Relaxed structures from a DFT study of the bcc Mo(110) / 14.2 O atoms per nm² / bcc Mo(110) junction

They can include metastable forms and reference structures, such as a clean host or a free molecule. Learned potentials proposed many of the starting structures, and made any amorphous part.

The stack (Mo79O8), relaxed in r2SCAN under constraints:
87
Lattice="7.7178 0 0 2.5726 7.2764 0 0 0 35" pbc="T T F"
Mo 3.859 0 6.5
Mo 1.286 0.91 6.5
Mo 6.432 1.819 6.5
Mo 3.859 2.729 6.5
Mo 1.286 3.638 6.5
Mo 6.432 4.548 6.5
Mo 3.859 5.457 6.5
Mo 9.004 6.367 6.5
Mo 0 0 8.728
Mo 5.145 0.91 8.728
Mo 2.573 1.819 8.728
Mo 7.718 2.729 8.728
Mo 5.145 3.638 8.728
Mo 2.573 4.548 8.728
Mo 7.718 5.457 8.728
Mo 5.145 6.367 8.728
Mo 1.283 0.908 10.949
Mo 6.434 1.817 10.946
Mo 9.006 6.37 10.947
Mo 3.862 2.73 10.95
Mo 1.288 3.64 10.964
Mo 6.43 4.545 10.951
Mo 3.854 5.462 10.953
Mo 6.43 7.275 10.962
Mo 7.695 0.028 13.208
Mo 5.134 0.933 13.189
Mo 2.566 1.852 13.211
Mo 7.701 2.748 13.19
Mo 5.124 3.666 13.169
Mo 2.55 4.572 13.188
Mo 7.688 5.475 13.213
Mo 5.129 6.393 13.186
Mo 3.808 0.118 15.415
Mo 1.188 0.991 15.416
Mo 6.303 2 15.438
Mo 3.795 2.792 15.373
Mo 8.902 3.713 15.411
Mo 6.408 4.637 15.37
Mo 3.831 5.506 15.417
Mo 8.971 6.495 15.418
O 5.475 0.539 16.734
O 2.89 1.382 16.727
O 7.963 2.275 16.716
O 2.948 4.058 16.726
O 8.047 5.035 16.691
O 5.474 5.864 16.699
O 2.912 6.807 16.712
O 6.491 3.92 18.714
Mo 5.443 0.39 18.783
Mo 2.778 1.301 18.783
Mo 7.934 2.231 18.846
Mo 2.811 4.118 18.774
Mo 8.139 5.094 18.822
Mo 5.379 5.858 18.834
Mo 2.886 6.825 18.805
Mo 6.642 4.033 20.844
Mo 4.087 2.222 20.933
Mo 1.521 3.141 20.947
Mo 6.665 6.772 20.946
Mo 1.532 0.416 20.976
Mo 6.645 1.301 20.971
Mo 4.072 4.94 20.972
Mo 9.255 5.877 21.002
Mo 5.389 0.41 23.187
Mo 2.827 1.329 23.163
Mo 7.96 2.242 23.172
Mo 5.391 3.141 23.16
Mo 2.815 4.051 23.186
Mo 7.946 4.952 23.178
Mo 5.397 5.864 23.171
Mo 2.822 6.783 23.191
Mo 1.526 0.408 25.401
Mo 6.671 1.318 25.401
Mo 4.098 2.228 25.401
Mo 1.526 3.137 25.401
Mo 6.671 4.047 25.401
Mo 4.098 4.956 25.401
Mo 9.244 5.866 25.401
Mo 6.671 6.775 25.401
Mo 5.385 0.408 27.629
Mo 2.812 1.318 27.629
Mo 7.957 2.228 27.629
Mo 5.385 3.137 27.629
Mo 2.812 4.047 27.629
Mo 7.957 4.956 27.629
Mo 5.385 5.866 27.629
Mo 2.812 6.775 27.629

One of the parted halves (Mo40O4), relaxed in r2SCAN with the first 16 atoms held:
44
Lattice="7.7178 0 0 2.5726 7.2764 0 0 0 35" pbc="T T F"
Mo 3.859 0 6.5
Mo 1.286 0.91 6.5
Mo 6.432 1.819 6.5
Mo 3.859 2.729 6.5
Mo 1.286 3.638 6.5
Mo 6.432 4.548 6.5
Mo 3.859 5.457 6.5
Mo 9.004 6.367 6.5
Mo 0 0 8.728
Mo 5.145 0.91 8.728
Mo 2.573 1.819 8.728
Mo 7.718 2.729 8.728
Mo 5.145 3.638 8.728
Mo 2.573 4.548 8.728
Mo 7.718 5.457 8.728
Mo 5.145 6.367 8.728
Mo 3.851 0.005 10.969
Mo 1.285 0.92 10.951
Mo 6.429 1.816 10.952
Mo 3.862 2.732 10.952
Mo 1.288 3.628 10.951
Mo 6.44 4.543 10.97
Mo 3.851 5.463 10.95
Mo 9.013 6.361 10.95
Mo 5.158 0.893 13.17
Mo 2.56 1.843 13.246
Mo 7.732 2.705 13.247
Mo 5.134 3.656 13.171
Mo 2.587 4.558 13.212
Mo 7.714 5.41 13.163
Mo 5.15 6.415 13.163
Mo 10.276 7.267 13.21
Mo 6.36 4.604 15.295
Mo 6.503 7.221 15.296
Mo 6.411 1.928 15.396
Mo 3.88 2.62 15.395
Mo 3.896 5.387 15.39
Mo 8.969 6.436 15.388
Mo 1.31 0.739 15.532
Mo 8.983 3.813 15.539
O 7.325 0.513 16.563
O 2.946 1.189 16.557
O 7.345 3.36 16.559
O 2.97 4.034 16.566

One of the parted halves (Mo40O4), relaxed in r2SCAN with the first 16 atoms held:
44
Lattice="7.7178 0 0 2.5726 7.2764 0 0 0 35" pbc="T T F"
Mo 3.583 0.39 25.456
Mo 1.01 1.299 25.456
Mo 6.156 2.209 25.456
Mo 3.583 3.118 25.456
Mo 8.728 4.028 25.456
Mo 6.156 4.938 25.456
Mo 3.583 5.847 25.456
Mo 8.728 6.757 25.456
Mo 7.442 0.39 27.684
Mo 4.869 1.299 27.684
Mo 2.297 2.209 27.684
Mo 7.442 3.118 27.684
Mo 4.869 4.028 27.684
Mo 2.297 4.938 27.684
Mo 7.442 5.847 27.684
Mo 4.869 6.757 27.684
O 5.68 0.044 17.63
O 1.488 3.464 17.628
O 6.512 4.393 17.624
O 3.224 6.397 17.619
Mo 2.463 4.859 18.645
Mo 7.282 5.926 18.653
Mo 7.343 0.441 18.796
Mo 7.54 3.068 18.795
Mo 4.922 3.969 18.797
Mo 4.816 6.817 18.791
Mo 4.842 1.385 18.891
Mo 2.324 2.122 18.891
Mo 8.711 4.046 20.936
Mo 8.745 6.739 20.937
Mo 3.627 0.377 21.023
Mo 1.023 1.284 21.013
Mo 6.144 2.224 21.014
Mo 3.539 3.131 21.023
Mo 6.142 4.928 20.975
Mo 3.596 5.856 20.972
Mo 7.447 0.392 23.234
Mo 4.871 1.291 23.216
Mo 2.295 2.218 23.215
Mo 7.437 3.116 23.234
Mo 4.867 4.036 23.234
Mo 2.286 4.944 23.233
Mo 7.452 5.84 23.233
Mo 4.871 6.749 23.234

One of the parted halves (Mo40O5), relaxed in r2SCAN with the first 16 atoms held:
45
Lattice="7.7178 0 0 2.5726 7.2764 0 0 0 35" pbc="T T F"
Mo 3.859 0 6.5
Mo 1.286 0.91 6.5
Mo 6.432 1.819 6.5
Mo 3.859 2.729 6.5
Mo 1.286 3.638 6.5
Mo 6.432 4.548 6.5
Mo 3.859 5.457 6.5
Mo 9.004 6.367 6.5
Mo 0 0 8.728
Mo 5.145 0.91 8.728
Mo 2.573 1.819 8.728
Mo 7.718 2.729 8.728
Mo 5.145 3.638 8.728
Mo 2.573 4.548 8.728
Mo 7.718 5.457 8.728
Mo 5.145 6.367 8.728
Mo 3.849 0.015 10.936
Mo 1.287 0.908 10.951
Mo 6.433 1.815 10.96
Mo 3.859 2.729 10.951
Mo 1.292 3.631 10.957
Mo 6.431 4.556 10.965
Mo 3.863 5.455 10.958
Mo 8.997 6.367 10.965
Mo 7.687 5.501 13.138
Mo 5.13 0.943 13.22
Mo 2.574 1.818 13.223
Mo 7.737 2.74 13.187
Mo 5.16 3.65 13.197
Mo 2.554 4.529 13.19
Mo 5.116 6.389 13.222
Mo 10.277 7.264 13.197
Mo 8.929 3.749 15.274
Mo 6.4 1.829 15.359
Mo 6.423 4.527 15.399
Mo 3.865 5.495 15.357
Mo 9.026 6.366 15.4
Mo 1.191 1.013 15.53
Mo 3.787 2.842 15.528
Mo 6.46 7.243 15.476
O 5.498 0.418 16.577
O 2.142 2.419 16.573
O 5.461 3.139 16.565
O 5.496 5.874 16.576
O 2.937 6.808 16.568

One of the parted halves (Mo40O3), relaxed in r2SCAN with the first 16 atoms held:
43
Lattice="7.7178 0 0 2.5726 7.2764 0 0 0 35" pbc="T T F"
Mo 3.583 0.39 25.456
Mo 1.01 1.299 25.456
Mo 6.156 2.209 25.456
Mo 3.583 3.118 25.456
Mo 8.728 4.028 25.456
Mo 6.156 4.938 25.456
Mo 3.583 5.847 25.456
Mo 8.728 6.757 25.456
Mo 7.442 0.39 27.684
Mo 4.869 1.299 27.684
Mo 2.297 2.209 27.684
Mo 7.442 3.118 27.684
Mo 4.869 4.028 27.684
Mo 2.297 4.938 27.684
Mo 7.442 5.847 27.684
Mo 4.869 6.757 27.684
O 8.336 1.857 17.62
O 3.187 3.676 17.619
O 6.56 7.104 17.656
Mo 2.293 2.217 18.7
Mo 7.529 0.397 18.803
Mo 4.862 1.237 18.824
Mo 7.353 3.158 18.849
Mo 4.836 3.949 18.803
Mo 2.288 5.035 18.847
Mo 4.937 6.747 18.821
Mo 7.514 5.748 18.856
Mo 3.579 0.399 20.971
Mo 1.005 1.274 20.982
Mo 6.166 2.215 20.99
Mo 3.603 3.115 20.981
Mo 8.759 3.988 20.973
Mo 6.158 4.947 21.008
Mo 3.579 5.841 20.99
Mo 8.716 6.753 21.008
Mo 7.441 0.386 23.233
Mo 4.87 1.305 23.238
Mo 2.303 2.201 23.235
Mo 7.445 3.113 23.223
Mo 4.872 4.028 23.232
Mo 2.301 4.935 23.223
Mo 7.441 5.846 23.212
Mo 4.864 6.757 23.239

One of the parted halves (Mo40O3), relaxed in r2SCAN with the first 16 atoms held:
43
Lattice="7.7178 0 0 2.5726 7.2764 0 0 0 35" pbc="T T F"
Mo 3.859 0 6.5
Mo 1.286 0.91 6.5
Mo 6.432 1.819 6.5
Mo 3.859 2.729 6.5
Mo 1.286 3.638 6.5
Mo 6.432 4.548 6.5
Mo 3.859 5.457 6.5
Mo 9.004 6.367 6.5
Mo 0 0 8.728
Mo 5.145 0.91 8.728
Mo 2.573 1.819 8.728
Mo 7.718 2.729 8.728
Mo 5.145 3.638 8.728
Mo 2.573 4.548 8.728
Mo 7.718 5.457 8.728
Mo 5.145 6.367 8.728
Mo 8.998 3.646 10.949
Mo 6.431 4.543 10.946
Mo 9.01 6.367 10.945
Mo 3.86 0.001 10.973
Mo 1.282 0.913 10.961
Mo 6.428 1.819 10.952
Mo 3.856 2.734 10.962
Mo 3.86 5.461 10.952
Mo 0.004 0.006 13.195
Mo 5.143 0.901 13.177
Mo 2.543 1.859 13.211
Mo 7.698 2.732 13.203
Mo 5.134 3.633 13.194
Mo 2.578 4.573 13.203
Mo 7.722 5.448 13.214
Mo 5.158 6.371 13.176
Mo 3.788 0.099 15.328
Mo 1.295 0.814 15.337
Mo 3.948 2.691 15.336
Mo 6.465 1.898 15.382
Mo 6.44 4.611 15.36
Mo 3.773 5.451 15.382
Mo 8.937 6.378 15.364
Mo 1.29 3.631 15.484
O 7.314 6.021 16.529
O 8.112 2.173 16.566
O 2.964 3.992 16.565

One of the parted halves (Mo40O5), relaxed in r2SCAN with the first 16 atoms held:
45
Lattice="7.7178 0 0 2.5726 7.2764 0 0 0 35" pbc="T T F"
Mo 3.583 0.39 25.456
Mo 1.01 1.299 25.456
Mo 6.156 2.209 25.456
Mo 3.583 3.118 25.456
Mo 8.728 4.028 25.456
Mo 6.156 4.938 25.456
Mo 3.583 5.847 25.456
Mo 8.728 6.757 25.456
Mo 7.442 0.39 27.684
Mo 4.869 1.299 27.684
Mo 2.297 2.209 27.684
Mo 7.442 3.118 27.684
Mo 4.869 4.028 27.684
Mo 2.297 4.938 27.684
Mo 7.442 5.847 27.684
Mo 4.869 6.757 27.684
O 3.151 0.991 17.61
O 6.471 1.71 17.62
O 6.507 4.444 17.61
O 3.949 5.376 17.615
O 9.083 6.264 17.608
Mo 4.797 1.41 18.657
Mo 7.472 5.813 18.709
Mo 4.773 6.859 18.653
Mo 7.412 0.4 18.825
Mo 7.435 3.096 18.786
Mo 4.877 4.064 18.828
Mo 2.32 4.937 18.784
Mo 2.223 2.319 18.911
Mo 3.584 0.388 20.961
Mo 1.03 1.31 20.997
Mo 6.171 2.219 20.987
Mo 3.565 3.1 20.995
Mo 8.699 4.07 21.047
Mo 6.127 4.959 20.962
Mo 3.57 5.834 20.987
Mo 8.714 6.789 20.964
Mo 7.444 0.385 23.224
Mo 4.87 1.299 23.233
Mo 2.304 2.201 23.227
Mo 7.441 3.126 23.219
Mo 4.875 4.025 23.227
Mo 2.289 4.937 23.219
Mo 7.433 5.863 23.249
Mo 4.87 6.755 23.233

One of the parted halves (Mo40O4), relaxed in r2SCAN with the first 16 atoms held:
44
Lattice="7.7178 0 0 2.5726 7.2764 0 0 0 35" pbc="T T F"
Mo 3.859 0 6.5
Mo 1.286 0.91 6.5
Mo 6.432 1.819 6.5
Mo 3.859 2.729 6.5
Mo 1.286 3.638 6.5
Mo 6.432 4.548 6.5
Mo 3.859 5.457 6.5
Mo 9.004 6.367 6.5
Mo 0 0 8.728
Mo 5.145 0.91 8.728
Mo 2.573 1.819 8.728
Mo 7.718 2.729 8.728
Mo 5.145 3.638 8.728
Mo 2.573 4.548 8.728
Mo 7.718 5.457 8.728
Mo 5.145 6.367 8.728
Mo 3.867 2.722 10.95
Mo 1.294 0.904 10.969
Mo 6.423 1.825 10.95
Mo 8.996 3.643 10.969
Mo 6.429 4.558 10.951
Mo 3.856 5.454 10.952
Mo 9.007 6.369 10.951
Mo 6.433 7.266 10.951
Mo 7.705 0.016 13.17
Mo 5.159 0.918 13.21
Mo 2.568 1.771 13.163
Mo 7.721 2.776 13.162
Mo 5.13 3.628 13.212
Mo 2.584 4.529 13.171
Mo 7.704 5.481 13.247
Mo 5.157 6.342 13.246
Mo 1.215 0.964 15.294
Mo 1.357 3.581 15.294
Mo 6.467 1.748 15.386
Mo 3.822 2.797 15.389
Mo 3.837 5.565 15.395
Mo 9.024 6.257 15.395
Mo 3.835 0.171 15.534
Mo 6.452 4.371 15.539
O 5.539 0.396 16.563
O 4.746 4.152 16.565
O 8.089 4.824 16.558
O 4.772 6.997 16.557

One of the parted halves (Mo40O4), relaxed in r2SCAN with the first 16 atoms held:
44
Lattice="7.7178 0 0 2.5726 7.2764 0 0 0 35" pbc="T T F"
Mo 3.583 0.39 25.456
Mo 1.01 1.299 25.456
Mo 6.156 2.209 25.456
Mo 3.583 3.118 25.456
Mo 8.728 4.028 25.456
Mo 6.156 4.938 25.456
Mo 3.583 5.847 25.456
Mo 8.728 6.757 25.456
Mo 7.442 0.39 27.684
Mo 4.869 1.299 27.684
Mo 2.297 2.209 27.684
Mo 7.442 3.118 27.684
Mo 4.869 4.028 27.684
Mo 2.297 4.938 27.684
Mo 7.442 5.847 27.684
Mo 4.869 6.757 27.684
O 0.654 1.846 17.622
O 5.678 2.771 17.63
O 9.206 6.194 17.63
O 6.513 7.118 17.621
Mo 4.705 1.378 18.647
Mo 7.605 0.312 18.65
Mo 2.244 2.268 18.796
Mo 7.344 3.17 18.796
Mo 7.541 5.796 18.796
Mo 4.923 6.698 18.794
Mo 4.842 4.115 18.891
Mo 2.325 4.852 18.891
Mo 6.172 2.191 20.936
Mo 8.712 6.774 20.936
Mo 3.57 0.381 20.974
Mo 1.024 1.309 20.975
Mo 3.627 3.106 21.024
Mo 8.74 4.013 21.014
Mo 6.144 4.953 21.013
Mo 3.539 5.86 21.023
Mo 7.432 0.397 23.233
Mo 4.88 1.293 23.234
Mo 2.299 2.201 23.234
Mo 7.447 3.121 23.234
Mo 4.871 4.02 23.216
Mo 2.295 4.946 23.216
Mo 7.437 5.845 23.234
Mo 4.868 6.764 23.234

One of the parted halves (Mo40O3), relaxed in r2SCAN with the first 16 atoms held:
43
Lattice="7.7178 0 0 2.5726 7.2764 0 0 0 35" pbc="T T F"
Mo 3.859 0 6.5
Mo 1.286 0.91 6.5
Mo 6.432 1.819 6.5
Mo 3.859 2.729 6.5
Mo 1.286 3.638 6.5
Mo 6.432 4.548 6.5
Mo 3.859 5.457 6.5
Mo 9.004 6.367 6.5
Mo 0 0 8.728
Mo 5.145 0.91 8.728
Mo 2.573 1.819 8.728
Mo 7.718 2.729 8.728
Mo 5.145 3.638 8.728
Mo 2.573 4.548 8.728
Mo 7.718 5.457 8.728
Mo 5.145 6.367 8.728
Mo 6.426 4.548 10.945
Mo 9.005 6.373 10.946
Mo 6.437 7.269 10.949
Mo 1.29 0.905 10.961
Mo 6.434 1.819 10.952
Mo 3.864 2.726 10.962
Mo 9.003 3.637 10.973
Mo 3.858 5.454 10.952
Mo 0.011 0.006 13.194
Mo 5.165 0.906 13.203
Mo 2.604 1.78 13.211
Mo 7.72 2.737 13.177
Mo 5.141 3.632 13.195
Mo 2.56 4.544 13.176
Mo 7.714 5.467 13.214
Mo 5.14 6.341 13.203
Mo 1.198 0.948 15.335
Mo 3.851 2.826 15.337
Mo 1.358 3.539 15.328
Mo 6.399 1.74 15.382
Mo 6.499 4.537 15.364
Mo 3.945 5.464 15.382
Mo 8.997 6.304 15.36
Mo 3.855 0.008 15.485
O 8.121 4.895 16.529
O 4.751 1.467 16.565
O 4.754 6.923 16.565

One of the parted halves (Mo40O5), relaxed in r2SCAN with the first 16 atoms held:
45
Lattice="7.7178 0 0 2.5726 7.2764 0 0 0 35" pbc="T T F"
Mo 3.583 0.39 25.456
Mo 1.01 1.299 25.456
Mo 6.156 2.209 25.456
Mo 3.583 3.118 25.456
Mo 8.728 4.028 25.456
Mo 6.156 4.938 25.456
Mo 3.583 5.847 25.456
Mo 8.728 6.757 25.456
Mo 7.442 0.39 27.684
Mo 4.869 1.299 27.684
Mo 2.297 2.209 27.684
Mo 7.442 3.118 27.684
Mo 4.869 4.028 27.684
Mo 2.297 4.938 27.684
Mo 7.442 5.847 27.684
Mo 4.869 6.757 27.684
O 3.268 0.889 17.62
O 6.586 1.609 17.611
O 3.229 3.61 17.608
O 8.362 4.499 17.616
O 5.804 5.431 17.61
Mo 4.942 1.187 18.658
Mo 7.539 3.016 18.654
Mo 4.839 4.063 18.709
Mo 2.325 2.199 18.824
Mo 2.275 4.938 18.784
Mo 7.436 5.811 18.827
Mo 4.878 6.779 18.786
Mo 7.515 0.279 18.911
Mo 3.567 0.379 20.987
Mo 0.991 1.288 20.997
Mo 6.154 2.211 20.961
Mo 3.597 3.086 20.965
Mo 8.742 4.041 20.987
Mo 6.184 4.916 20.963
Mo 3.613 5.805 21.047
Mo 8.747 6.775 20.995
Mo 7.435 0.398 23.227
Mo 4.869 1.299 23.234
Mo 2.295 2.214 23.224
Mo 7.441 3.12 23.233
Mo 4.879 4.012 23.249
Mo 2.304 4.937 23.219
Mo 7.437 5.85 23.227
Mo 4.87 6.749 23.219

One of the parted halves (Mo40O5), relaxed in r2SCAN with the first 16 atoms held:
45
Lattice="7.7178 0 0 2.5726 7.2764 0 0 0 35" pbc="T T F"
Mo 3.859 0 6.5
Mo 1.286 0.91 6.5
Mo 6.432 1.819 6.5
Mo 3.859 2.729 6.5
Mo 1.286 3.638 6.5
Mo 6.432 4.548 6.5
Mo 3.859 5.457 6.5
Mo 9.004 6.367 6.5
Mo 0 0 8.728
Mo 5.145 0.91 8.728
Mo 2.573 1.819 8.728
Mo 7.718 2.729 8.728
Mo 5.145 3.638 8.728
Mo 2.573 4.548 8.728
Mo 7.718 5.457 8.728
Mo 5.145 6.367 8.728
Mo 6.432 7.275 10.934
Mo 1.295 0.903 10.959
Mo 6.434 1.818 10.953
Mo 3.862 2.718 10.958
Mo 1.289 3.633 10.952
Mo 6.43 4.552 10.958
Mo 3.858 5.452 10.953
Mo 8.999 6.368 10.958
Mo 5.161 0.89 13.221
Mo 2.598 1.783 13.213
Mo 7.745 2.714 13.183
Mo 5.169 3.62 13.198
Mo 2.579 4.517 13.185
Mo 7.729 5.441 13.159
Mo 5.162 6.345 13.223
Mo 2.582 7.247 13.196
Mo 9.001 3.638 15.325
Mo 6.414 1.717 15.383
Mo 6.485 4.425 15.373
Mo 3.957 5.437 15.383
Mo 9.101 6.273 15.371
Mo 1.285 0.905 15.465
Mo 3.863 2.727 15.466
Mo 6.512 7.158 15.483
O 7.342 0.398 16.582
O 4.809 1.323 16.585
O 2.174 2.379 16.585
O 4.893 4.121 16.583
O 4.862 6.821 16.584

One of the parted halves (Mo40O3), relaxed in r2SCAN with the first 16 atoms held:
43
Lattice="7.7178 0 0 2.5726 7.2764 0 0 0 35" pbc="T T F"
Mo 3.583 0.39 25.456
Mo 1.01 1.299 25.456
Mo 6.156 2.209 25.456
Mo 3.583 3.118 25.456
Mo 8.728 4.028 25.456
Mo 6.156 4.938 25.456
Mo 3.583 5.847 25.456
Mo 8.728 6.757 25.456
Mo 7.442 0.39 27.684
Mo 4.869 1.299 27.684
Mo 2.297 2.209 27.684
Mo 7.442 3.118 27.684
Mo 4.869 4.028 27.684
Mo 2.297 4.938 27.684
Mo 7.442 5.847 27.684
Mo 4.869 6.757 27.684
O 3.191 0.946 17.62
O 5.761 2.766 17.619
O 9.131 6.194 17.656
Mo 4.865 1.307 18.7
Mo 7.434 0.326 18.825
Mo 2.208 2.247 18.849
Mo 7.408 3.04 18.803
Mo 4.861 4.124 18.848
Mo 7.509 5.835 18.821
Mo 4.955 6.763 18.803
Mo 2.368 4.838 18.857
Mo 3.577 0.364 20.982
Mo 1.021 1.305 20.99
Mo 6.175 2.205 20.981
Mo 3.613 3.079 20.973
Mo 8.73 4.036 21.008
Mo 6.151 4.931 20.99
Mo 3.571 5.843 21.009
Mo 8.724 6.765 20.97
Mo 7.443 0.395 23.238
Mo 4.875 1.291 23.235
Mo 2.3 2.204 23.223
Mo 7.445 3.118 23.232
Mo 4.874 4.025 23.223
Mo 2.295 4.936 23.212
Mo 7.437 5.847 23.239
Mo 4.868 6.753 23.233
